Relaxed structures: Fm-3m CaO(100) on R-3m Al4C3(0001)

5 cells of CaO(100) on 6 of Al4C3(0001), with [011] along [1-210]; the film is strained by +2.1% and −1.7% in the plane and +0.1% along its normal. The learned potential PET-MAD placed the film on the substrate, for up to three pairs of terminations. DFT then relaxed up to 6 Å on each side of the interface, with the rest of the substrate held and the rest of the film rigid, and the same atoms of each slab alone.

The interface (72 Al, 54 C, 40 Ca and 40 O atoms), relaxed in r2SCAN+rVV10:
206
Lattice="3.3304 0 0 0 17.3054 0 0 0 56" pbc="T T F"
Al 3.329 1.918 6.867
Al 1.663 4.802 6.867
Al 3.329 7.687 6.867
Al 1.663 10.571 6.867
Al 3.329 13.455 6.867
Al 1.663 16.339 6.867
C 1.663 2.879 7.104
C 3.329 5.763 7.104
C 1.663 8.647 7.104
C 3.329 11.532 7.104
C 1.663 14.416 7.104
C 3.329 17.3 7.104
Al 1.667 2.881 9.045
Al 0.002 5.765 9.045
Al 1.667 8.649 9.045
Al 0.002 11.533 9.045
Al 1.667 14.418 9.045
Al 0.002 17.302 9.045
C 0 1.919 10.052
C 1.665 4.804 10.052
C 0 7.688 10.052
C 1.665 10.572 10.052
C 0 13.456 10.052
C 1.665 16.341 10.052
Al 1.667 0.957 11.033
Al 0.001 3.841 11.033
Al 1.667 6.725 11.033
Al 0.001 9.609 11.033
Al 1.667 12.494 11.033
Al 0.001 15.378 11.033
C 1.665 0.961 12.943
C 0 3.846 12.943
C 1.665 6.73 12.943
C 0 9.614 12.943
C 1.665 12.498 12.943
C 0 15.383 12.943
Al 0 1.923 13.28
Al 1.665 4.807 13.28
Al 0 7.691 13.28
Al 1.665 10.575 13.28
Al 0 13.46 13.28
Al 1.665 16.344 13.28
Al 1.665 0.961 15.098
Al 0 3.846 15.098
Al 1.665 6.73 15.098
Al 0 9.614 15.098
Al 1.665 12.498 15.098
Al 0 15.383 15.098
C 0 1.923 15.436
C 1.665 4.807 15.436
C 0 7.691 15.436
C 1.665 10.575 15.436
C 0 13.46 15.436
C 1.665 16.344 15.436
Al 0 1.923 17.348
Al 1.665 4.807 17.348
Al 0 7.691 17.348
Al 1.665 10.575 17.348
Al 0 13.46 17.348
Al 1.665 16.344 17.348
C 1.665 0.961 18.339
C 0 3.846 18.339
C 1.665 6.73 18.339
C 0 9.614 18.339
C 1.665 12.498 18.339
C 0 15.383 18.339
Al 0 0 19.33
Al 1.665 2.884 19.33
Al 0 5.769 19.33
Al 1.665 8.653 19.33
Al 0 11.537 19.33
Al 1.665 14.421 19.33
C 0 0 21.242
C 1.665 2.884 21.242
C 0 5.769 21.242
C 1.665 8.653 21.242
C 0 11.537 21.242
C 1.665 14.421 21.242
Al 1.665 0.961 21.579
Al 0 3.846 21.579
Al 1.665 6.73 21.579
Al 0 9.614 21.579
Al 1.665 12.498 21.579
Al 0 15.383 21.579
Al 0 0 23.398
Al 1.665 2.884 23.398
Al 0 5.769 23.398
Al 1.665 8.653 23.398
Al 0 11.537 23.398
Al 1.665 14.421 23.398
C 1.665 0.961 23.735
C 0 3.846 23.735
C 1.665 6.73 23.735
C 0 9.614 23.735
C 1.665 12.498 23.735
C 0 15.383 23.735
Al 0 3.804 25.648
Al 1.665 6.691 25.631
Al 0 9.622 25.602
Al 1.666 12.552 25.645
Al 1.666 0.952 25.704
Al 0 15.412 25.663
C 0 5.76 26.639
C 1.666 8.64 26.56
C 0 11.542 26.592
C 0 0 26.724
C 1.666 2.879 26.668
C 1.666 14.428 26.652
Al 0.001 7.728 27.523
Al 1.665 10.582 27.485
Al 1.665 4.734 27.611
Al 0.002 13.555 27.719
Al 1.665 16.27 27.724
Al 0.002 1.988 27.796
C 1.664 10.551 29.384
C 1.664 4.881 29.531
Al 3.329 5.842 29.497
C 0.001 7.749 29.455
Al 3.329 11.475 29.498
Al 1.667 8.669 29.569
C 0.003 13.379 29.643
C 1.665 16.25 29.677
Al 3.33 0.008 29.758
C 0.003 1.98 29.762
Al 1.669 3.037 30.24
Al 1.669 14.257 30.221
O 1.673 3.407 32.164
O 1.673 14.06 32.174
Ca 0.014 5.349 32.397
Ca 0.013 12.178 32.398
Ca 0.01 15.787 32.423
Ca 0.009 1.723 32.454
Ca 0.011 8.743 32.457
O 1.677 7.002 32.586
O 1.679 10.499 32.606
O 1.676 0.11 32.66
Ca 1.676 3.536 34.813
O 0.012 5.222 34.768
Ca 1.677 7.024 34.836
Ca 1.677 10.481 34.837
O 0.012 12.283 34.785
Ca 1.676 13.96 34.807
O 0.011 15.644 34.821
Ca 1.676 0.097 34.875
O 0.011 1.861 34.852
O 0.012 8.743 34.858
O 1.677 0.098 37.215
Ca 0.011 1.828 37.215
O 1.677 3.558 37.215
Ca 0.011 5.289 37.215
O 1.677 7.02 37.215
Ca 0.011 8.75 37.215
O 1.677 10.481 37.215
Ca 0.011 12.211 37.215
O 1.677 13.942 37.215
Ca 0.011 15.672 37.215
Ca 1.677 0.098 39.614
O 0.011 1.828 39.614
Ca 1.677 3.558 39.614
O 0.011 5.289 39.614
Ca 1.677 7.02 39.614
O 0.011 8.75 39.614
Ca 1.677 10.481 39.614
O 0.011 12.211 39.614
Ca 1.677 13.942 39.614
O 0.011 15.672 39.614
O 1.677 0.098 42.013
Ca 0.011 1.828 42.013
O 1.677 3.558 42.013
Ca 0.011 5.289 42.013
O 1.677 7.02 42.013
Ca 0.011 8.75 42.013
O 1.677 10.481 42.013
Ca 0.011 12.211 42.013
O 1.677 13.942 42.013
Ca 0.011 15.672 42.013
Ca 1.677 0.098 44.413
O 0.011 1.828 44.413
Ca 1.677 3.558 44.413
O 0.011 5.289 44.413
Ca 1.677 7.02 44.413
O 0.011 8.75 44.413
Ca 1.677 10.481 44.413
O 0.011 12.211 44.413
Ca 1.677 13.942 44.413
O 0.011 15.672 44.413
O 1.675 0.097 46.791
Ca 0.013 1.827 46.801
O 1.675 3.558 46.791
Ca 0.013 5.288 46.801
O 1.675 7.019 46.791
Ca 0.013 8.749 46.801
O 1.675 10.48 46.791
Ca 0.013 12.21 46.801
O 1.675 13.941 46.791
Ca 0.013 15.672 46.801
O 0.011 1.825 49.132
O 0.011 5.286 49.132
O 0.011 8.747 49.132
O 0.011 12.208 49.132
O 0.011 15.669 49.132
Ca 1.677 0.095 49.163
Ca 1.677 3.556 49.163
Ca 1.677 7.017 49.163
Ca 1.677 10.478 49.163
Ca 1.677 13.939 49.163

The strained slab of Fm-3m CaO(100) alone (40 Ca and 40 O atoms), relaxed in r2SCAN+rVV10:
80
Lattice="3.3304 0 0 0 17.3054 0 0 0 30.24" pbc="T T F"
O 1.679 0.089 6.802
Ca 0.014 1.82 6.781
O 1.679 3.55 6.802
Ca 0.014 5.281 6.781
O 1.679 7.012 6.802
Ca 0.014 8.742 6.781
O 1.679 10.473 6.802
Ca 0.014 12.203 6.781
O 1.679 13.934 6.802
Ca 0.014 15.665 6.781
Ca 1.679 0.09 9.137
O 0.013 1.821 9.128
Ca 1.679 3.551 9.137
O 0.013 5.282 9.128
Ca 1.679 7.012 9.137
O 0.013 8.743 9.128
Ca 1.679 10.473 9.137
O 0.013 12.204 9.128
Ca 1.679 13.934 9.137
O 0.013 15.665 9.128
O 1.679 0.091 11.521
Ca 0.014 1.821 11.521
O 1.679 3.552 11.521
Ca 0.014 5.282 11.521
O 1.679 7.013 11.521
Ca 0.014 8.743 11.521
O 1.679 10.474 11.521
Ca 0.014 12.204 11.521
O 1.679 13.935 11.521
Ca 0.014 15.665 11.521
Ca 1.679 0.091 13.921
O 0.014 1.821 13.921
Ca 1.679 3.552 13.921
O 0.014 5.282 13.921
Ca 1.679 7.013 13.921
O 0.014 8.743 13.921
Ca 1.679 10.474 13.921
O 0.014 12.204 13.921
Ca 1.679 13.935 13.921
O 0.014 15.665 13.921
O 1.679 0.091 16.32
Ca 0.014 1.821 16.32
O 1.679 3.552 16.32
Ca 0.014 5.282 16.32
O 1.679 7.013 16.32
Ca 0.014 8.743 16.32
O 1.679 10.474 16.32
Ca 0.014 12.204 16.32
O 1.679 13.935 16.32
Ca 0.014 15.665 16.32
Ca 1.679 0.091 18.719
O 0.014 1.821 18.719
Ca 1.679 3.552 18.719
O 0.014 5.282 18.719
Ca 1.679 7.013 18.719
O 0.014 8.743 18.719
Ca 1.679 10.474 18.719
O 0.014 12.204 18.719
Ca 1.679 13.935 18.719
O 0.014 15.665 18.719
O 1.678 0.09 21.098
Ca 0.015 1.82 21.108
O 1.678 3.551 21.098
Ca 0.015 5.282 21.108
O 1.678 7.012 21.098
Ca 0.015 8.742 21.108
O 1.678 10.473 21.098
Ca 0.015 12.204 21.108
O 1.678 13.934 21.098
Ca 0.015 15.665 21.108
O 0.013 1.818 23.439
O 0.013 5.279 23.439
O 0.013 8.74 23.439
O 0.013 12.201 23.439
O 0.013 15.662 23.439
Ca 1.68 0.088 23.469
Ca 1.68 3.549 23.469
Ca 1.68 7.01 23.469
Ca 1.68 10.471 23.469
Ca 1.68 13.932 23.469
